Relaxed point defects in MgSe (Fm-3m)

Each is one defect in a periodic cell, named by the atoms that it adds and removes. Nearby atoms may have rearranged, and its site needn't be the most stable one. Unless it was free, the lattice is the bulk crystal's, which may come from another functional.

K in place of one Mg atom (KMg26Se27, charge +1), loosely relaxed in r2SCAN:
54
Lattice="-8.2086 0 8.2086 0 8.2086 8.2086 -8.2086 8.2086 0" pbc="T T T"
K -8.468 8.21 0.267
Mg -5.463 2.784 2.691
Se -2.731 2.777 2.732
Se -5.485 5.566 2.661
Mg -10.913 8.211 2.71
Mg -8.213 5.479 2.78
Mg -8.212 10.94 2.78
Mg -5.519 8.21 2.941
Se -8.195 8.211 3.057
Se -5.399 2.83 5.386
Mg -2.695 2.779 5.463
Se -8.196 5.449 5.489
Mg -5.453 5.474 5.45
Se -2.666 5.561 5.486
Se -10.827 8.211 5.464
Se -5.523 8.21 5.526
Mg -2.934 8.211 5.527
Se -8.194 10.973 5.491
Mg -8.134 2.782 5.559
Mg -8.193 8.21 5.565
Mg -8.131 13.634 5.566
Se -13.946 8.222 7.574
Mg -5.567 2.786 8.125
Mg -5.56 13.642 8.13
Se -5.487 5.446 8.194
Mg -8.226 5.519 8.232
Mg -2.778 5.482 8.214
Se -11.038 5.573 8.191
Mg -10.814 8.208 8.177
Se -8.198 8.211 8.208
Mg -5.557 8.211 8.192
Se -3.049 8.21 8.199
Se -11.045 10.844 8.189
Mg -8.226 10.901 8.231
Mg -2.777 10.942 8.214
Se -5.485 10.974 8.196
Se -8.277 2.969 8.275
Se -8.275 13.451 8.277
Mg -8.161 8.214 10.837
Se -5.457 8.21 10.821
Mg -10.939 5.497 10.942
Se -13.692 10.857 10.872
Mg -10.94 10.924 10.941
Mg -13.671 13.639 10.9
Se -10.94 13.644 10.94
Se -8.188 5.572 11.043
Se -10.951 8.21 10.966
Se -8.191 10.854 11.036
Mg -5.107 8.204 13.307
Se -13.599 13.59 13.602
Mg -13.661 10.946 13.659
Se -10.873 10.859 13.696
Mg -10.901 13.638 13.672
Se -7.604 8.199 13.945

K in place of one Mg atom (KMg63Se64, charge -1), relaxed in r2SCAN:
128
Lattice="-10.9448 0 10.9448 0 10.9448 10.9448 -10.9448 10.9448 0" pbc="T T T"
K -0.001 0 0.001
Mg -2.728 2.728 0.001
Mg -5.473 5.473 0
Mg -8.218 8.217 -0.001
Mg -2.726 0.001 2.727
Se -2.739 2.74 2.739
Mg -0.001 2.727 2.727
Se -5.473 5.474 2.745
Mg -10.945 8.218 2.727
Se -8.207 8.207 2.737
Mg -8.218 10.945 2.728
Se -10.946 10.945 2.966
Mg -5.473 0 5.472
Se -5.473 2.746 5.472
Mg -10.945 5.472 5.473
Se -8.2 5.474 5.472
Mg -5.473 5.473 5.472
Se -2.745 5.473 5.473
Mg 0 5.473 5.472
Mg -13.678 8.212 5.471
Se -10.945 8.186 5.485
Mg -8.212 8.212 5.47
Se -5.473 8.201 5.472
Se -13.703 10.945 5.484
Mg -10.945 10.945 5.545
Se -8.186 10.945 5.485
Mg -5.472 10.945 5.472
Mg -13.679 13.679 5.471
Se -10.945 13.704 5.485
Mg -8.212 13.678 5.47
Mg -8.219 0 8.218
Mg -10.945 2.728 8.218
Se -8.206 2.739 8.206
Mg -13.678 5.471 8.212
Se -10.945 5.485 8.186
Mg -8.212 5.471 8.212
Se -5.472 5.473 8.2
Mg -16.419 8.212 8.212
Se -13.681 8.209 8.21
Mg -10.945 8.195 8.195
Se -8.21 8.21 8.209
Mg -5.47 8.212 8.212
Se -2.738 8.207 8.207
Mg 0.001 8.218 8.218
Se -16.406 10.945 8.187
Mg -13.696 10.945 8.194
Se -10.946 10.945 8.225
Mg -8.196 10.945 8.196
Se -5.486 10.945 8.186
Mg -2.729 10.945 8.218
Mg -16.42 13.679 8.212
Se -13.681 13.681 8.21
Mg -10.945 13.695 8.195
Se -8.209 13.681 8.209
Mg -5.471 13.678 8.212
Mg -13.679 16.42 8.212
Se -10.945 16.405 8.186
Mg -8.212 16.419 8.211
Mg -8.218 2.728 10.944
Se -10.945 2.966 10.945
Se -13.704 5.485 10.945
Mg -10.945 5.546 10.945
Se -8.187 5.486 10.945
Mg -5.473 5.473 10.945
Se -16.405 8.186 10.945
Mg -13.695 8.196 10.945
Se -10.945 8.226 10.945
Mg -8.195 8.195 10.945
Se -5.485 8.186 10.945
Mg -2.727 8.219 10.946
Se -18.924 10.945 10.945
Mg -16.344 10.945 10.944
Se -13.664 10.945 10.944
Mg -10.945 10.945 10.944
Se -8.226 10.945 10.946
Mg -5.545 10.945 10.945
Se -2.966 10.945 10.945
Se -16.405 13.703 10.945
Mg -13.696 13.695 10.945
Se -10.946 13.665 10.945
Mg -8.196 13.694 10.945
Se -5.486 13.704 10.945
Mg -10.945 16.345 10.945
Se -13.704 16.406 10.945
Se -8.186 16.404 10.945
Se -10.945 18.925 10.945
Mg -13.678 5.471 13.679
Se -10.945 5.485 13.703
Mg -8.212 5.47 13.678
Mg -16.42 8.212 13.678
Se -13.681 8.21 13.681
Mg -10.945 8.195 13.695
Se -8.21 8.209 13.68
Mg -5.471 8.211 13.678
Se -16.405 10.945 13.703
Mg -13.694 10.945 13.694
Se -10.944 10.945 13.664
Mg -8.194 10.945 13.695
Se -5.484 10.945 13.703
Se -19.152 13.683 13.683
Mg -16.42 13.678 13.678
Se -13.681 13.68 13.681
Mg -10.945 13.695 13.695
Se -8.21 13.681 13.68
Mg -5.471 13.679 13.678
Se -16.418 16.417 13.69
Mg -13.678 16.419 13.679
Se -10.945 16.405 13.704
Mg -8.212 16.42 13.678
Se -13.684 19.151 13.684
Mg -10.945 10.945 16.344
Mg -13.678 8.212 16.42
Se -10.945 8.187 16.406
Mg -8.212 8.211 16.419
Se -13.704 10.945 16.405
Se -8.187 10.945 16.405
Se -16.417 13.689 16.418
Mg -13.678 13.678 16.42
Se -10.945 13.703 16.405
Mg -8.212 13.679 16.419
Se -19.144 16.417 16.417
Mg -16.417 16.417 16.417
Se -13.69 16.417 16.418
Se -16.417 19.144 16.417
Se -10.945 10.945 18.923
Se -16.417 16.417 19.145
Se -13.683 13.683 19.152
Se -19.151 19.151 19.151
